Relaxed surfaces of La2Pd2Al (Immm)

Miller indices refer to the conventional cell with roughly a = 4.4 Å, b = 6.0 Å, c = 8.8 Å. A slab's termination, or an adsorbate's site, needn't be the most stable one. Unless it was free, the lattice is the bulk crystal's, which may come from another functional.

A (001) slab (2 Al, 4 La and 4 Pd atoms), relaxed in RPBE:
10
Lattice="4.537 0 0 0 5.9079 0 0 0 23.8017" pbc="T T F"
La 0 0 8.049
Pd 2.269 1.462 9.461
Pd 2.269 4.446 9.461
Al 0 2.954 9.682
La 0 0 11.554
La 2.269 2.954 12.248
Al 2.269 0 14.119
Pd 0 1.492 14.34
Pd 0 4.416 14.34
La 2.269 2.954 15.753
